Relaxed structures from a DFT study of a free-standing (100) film of 6 cation layers cut from θ (C2/m) Al2O3; indexed on a 11.8 × 2.9 × 5.6 Å cell, 2×1 cell, with 5 H2O taken up on each face per 33 Å² cell

They can include metastable forms, forms that only their symmetry keeps from distorting, and reference structures, such as a clean host or a free molecule. Many lattices were held, and may come from another functional. Learned potentials proposed many of the starting structures, and made any amorphous part.

A film (24 Al, 20 H and 46 O atoms), relaxed in r2SCAN+rVV10:
90
Lattice="5.8074 0 0 0 5.6099 0 0 0 38.5" pbc="T T F"
H 4.304 2.081 6.995
O 3.797 1.582 7.637
H 4.44 0.981 8.113
H 2.424 0.638 8.572
H 3.303 2.627 8.965
H 0.289 0.078 9.128
O 1.989 0.085 9.237
O 5.118 5.554 9.175
H 0.945 2.925 9.5
H 2.712 4.001 9.544
H 5.442 3.783 9.564
O 5.794 2.873 9.703
O 2.728 3.024 9.659
H 4.833 0.438 9.985
H 1.895 0.639 10.068
O 1.452 1.377 11.536
O 4.331 1.38 11.53
Al 2.888 2.695 11.738
Al 5.777 2.685 11.724
O 1.431 3.921 11.702
O 4.329 3.923 11.684
Al 1.428 5.48 12.526
Al 4.327 5.485 12.513
O 2.882 5.521 13.502
O 5.779 5.524 13.495
O 2.885 2.611 13.6
O 5.786 2.608 13.592
Al 1.43 2.662 14.576
Al 4.337 2.661 14.58
O 1.428 4.215 15.39
O 4.335 4.213 15.394
Al 2.882 5.392 15.359
Al 5.784 5.394 15.357
O 1.429 1.14 15.526
O 4.335 1.139 15.529
O 2.882 5.566 17.28
O 5.786 5.567 17.28
O 2.882 2.489 17.416
O 5.786 2.489 17.417
Al 1.43 1.312 17.452
Al 4.334 1.312 17.453
Al 2.882 4.043 18.225
Al 5.786 4.044 18.225
O 1.431 4.095 19.206
O 4.334 4.095 19.206
O 1.43 1.184 19.313
O 4.334 1.184 19.313
Al 2.882 1.235 20.295
Al 5.786 1.236 20.294
O 2.883 2.79 21.103
O 5.786 2.79 21.103
Al 1.432 3.967 21.067
Al 4.335 3.967 21.067
O 2.884 5.322 21.239
O 5.786 5.322 21.239
O 1.432 4.139 22.99
O 4.334 4.138 22.993
O 1.433 1.064 23.125
O 4.334 1.063 23.13
Al 2.882 5.494 23.163
Al 5.787 5.496 23.161
Al 1.435 2.617 23.938
Al 4.336 2.616 23.943
O 2.884 2.67 24.926
O 5.791 2.667 24.919
O 2.877 5.363 25.023
O 5.787 5.366 25.017
Al 1.425 5.401 26.005
Al 4.334 5.406 25.992
O 1.427 1.353 26.834
O 4.337 1.355 26.815
Al 2.875 2.592 26.794
Al 5.794 2.581 26.781
O 1.429 3.897 26.988
O 4.357 3.899 26.981
H 4.8 4.637 28.446
H 1.93 4.837 28.527
O 2.893 2.401 28.814
O 5.634 2.253 28.858
H 5.619 1.276 28.973
H 2.541 1.491 28.951
H 3.851 2.349 29.017
O 4.895 5.191 29.278
O 2.216 5.332 29.336
H 3.193 5.197 29.385
H 0.401 2.652 29.551
H 5.328 4.637 29.942
H 1.539 4.296 30.399
O 0.898 3.694 30.878
H 1.413 3.183 31.505

A film (24 Al, 20 H and 46 O atoms), relaxed in r2SCAN+rVV10:
90
Lattice="5.8074 0 0 0 5.6099 0 0 0 38.3" pbc="T T F"
H 4.314 2.094 7.01
O 3.805 1.595 7.652
H 4.449 0.996 8.131
H 2.433 0.656 8.591
H 3.314 2.645 8.983
H 0.298 0.098 9.149
O 5.128 5.574 9.197
O 1.999 0.103 9.256
H 0.955 2.945 9.519
H 5.453 3.803 9.585
H 2.723 4.02 9.561
O 5.804 2.893 9.723
O 2.738 3.043 9.676
H 4.843 0.459 10.006
H 1.905 0.657 10.087
O 4.341 1.399 11.549
O 1.463 1.396 11.555
Al 5.788 2.704 11.743
O 1.442 3.941 11.721
O 4.339 3.943 11.703
Al 2.899 2.715 11.757
Al 1.439 5.5 12.545
Al 4.337 5.504 12.532
O 2.892 5.541 13.521
O 5.789 5.544 13.514
O 2.897 2.63 13.618
O 5.797 2.628 13.611
Al 1.441 2.683 14.594
Al 4.348 2.682 14.598
O 1.439 4.235 15.408
O 4.345 4.234 15.412
Al 2.893 5.412 15.378
Al 5.795 5.414 15.376
O 1.44 1.16 15.545
O 4.345 1.159 15.548
O 2.892 5.587 17.299
O 5.797 5.588 17.299
O 2.892 2.51 17.435
O 5.796 2.511 17.436
Al 1.44 1.334 17.47
Al 4.345 1.334 17.471
Al 2.892 4.064 18.246
Al 5.796 4.065 18.246
O 1.441 4.116 19.228
O 4.344 4.117 19.226
O 1.441 1.204 19.33
O 4.344 1.204 19.33
Al 2.892 1.257 20.311
Al 5.797 1.255 20.311
O 2.895 2.81 21.119
O 5.795 2.809 21.119
Al 1.44 3.98 21.089
Al 4.345 3.985 21.089
O 2.894 5.344 21.26
O 5.795 5.343 21.258
O 1.439 4.156 23.012
O 4.347 4.159 23.014
O 1.438 1.099 23.134
O 4.348 1.084 23.17
Al 2.884 5.523 23.171
Al 5.805 5.519 23.174
Al 1.434 2.638 23.984
Al 4.352 2.645 23.979
O 2.897 2.682 24.957
O 5.793 2.684 24.982
O 0.009 5.384 25.029
O 2.871 5.393 25.02
Al 4.342 5.552 25.924
Al 1.443 5.347 26.052
O 4.346 1.438 26.817
Al 2.828 2.543 26.827
O 1.451 1.284 26.889
Al 0.06 2.538 26.902
O 1.456 3.827 26.947
O 4.303 4.067 26.983
H 4.247 4.393 27.917
O 3.069 2.433 28.78
O 5.646 2.631 28.774
H 3.423 0.531 29.041
H 4.046 2.612 28.983
H 0.385 3.332 29.154
H 2.487 2.967 29.364
O 3.849 5.324 29.364
H 0.187 1.486 29.735
H 4.631 0.043 29.87
H 2.593 4.572 30.28
O 0.242 0.751 30.449
O 1.769 4.092 30.521
H 1.128 4.832 30.512
H 0.267 1.216 31.29

A film (24 Al, 20 H and 46 O atoms), relaxed in r2SCAN+rVV10:
90
Lattice="5.8074 0 0 0 5.6099 0 0 0 38.1" pbc="T T F"
H 4.319 2.083 7.011
O 3.813 1.587 7.658
H 4.457 0.991 8.138
H 2.443 0.648 8.595
H 3.32 2.639 8.988
H 0.306 0.093 9.157
O 5.136 5.57 9.205
O 2.008 0.096 9.261
H 0.958 2.939 9.521
H 5.458 3.8 9.588
H 2.727 4.014 9.564
O 0 2.889 9.725
O 2.742 3.036 9.679
H 4.85 0.455 10.013
H 1.913 0.652 10.091
O 1.465 1.392 11.557
O 4.344 1.394 11.551
Al 5.789 2.7 11.745
O 1.444 3.936 11.723
O 4.341 3.938 11.705
Al 2.901 2.71 11.759
Al 1.44 5.495 12.546
Al 4.339 5.5 12.533
O 2.894 5.537 13.522
O 5.791 5.54 13.515
O 2.899 2.626 13.62
O 5.798 2.624 13.612
Al 1.443 2.679 14.596
Al 4.35 2.678 14.601
O 1.44 4.232 15.409
O 4.347 4.231 15.414
Al 2.894 5.409 15.379
Al 5.796 5.411 15.377
O 1.441 1.157 15.546
O 4.346 1.156 15.549
O 2.893 5.584 17.3
O 5.798 5.585 17.3
O 2.893 2.508 17.437
O 5.797 2.508 17.437
Al 1.441 1.331 17.471
Al 4.345 1.331 17.472
Al 2.893 4.062 18.247
Al 5.796 4.062 18.247
O 1.441 4.115 19.229
O 4.344 4.116 19.228
O 1.441 1.203 19.332
O 4.345 1.203 19.332
Al 2.893 1.258 20.311
Al 5.797 1.256 20.311
O 2.894 2.811 21.12
O 5.795 2.81 21.119
Al 1.44 3.98 21.091
Al 4.345 3.983 21.092
O 2.894 5.346 21.261
O 5.795 5.345 21.26
O 1.439 4.159 23.015
O 4.345 4.161 23.017
O 1.437 1.103 23.14
O 4.347 1.094 23.17
Al 2.886 5.529 23.169
Al 5.801 5.524 23.172
Al 1.434 2.643 23.991
Al 4.348 2.651 23.994
O 2.891 2.687 24.973
O 5.795 2.694 24.991
O 0.002 5.389 25.025
O 2.879 5.398 25.015
Al 4.342 5.553 25.935
Al 1.444 5.354 26.023
O 4.35 1.442 26.818
O 1.448 1.282 26.893
Al 0.049 2.564 26.915
Al 2.835 2.555 26.859
O 1.453 3.852 26.96
O 4.299 4.067 26.991
H 4.201 4.406 27.933
H 1.21 0.157 28.654
O 3.083 2.433 28.79
O 5.649 2.593 28.786
H 4.079 2.551 28.968
H 3.547 0.457 29.21
H 0.3 3.31 29.233
H 0.498 1.249 29.419
O 4.002 5.222 29.366
O 0.788 0.29 29.518
H 2.579 2.977 29.452
H 4.952 5.469 29.478
H 1.531 4.667 30.503
O 1.928 3.818 30.793
H 2.803 4.096 31.089
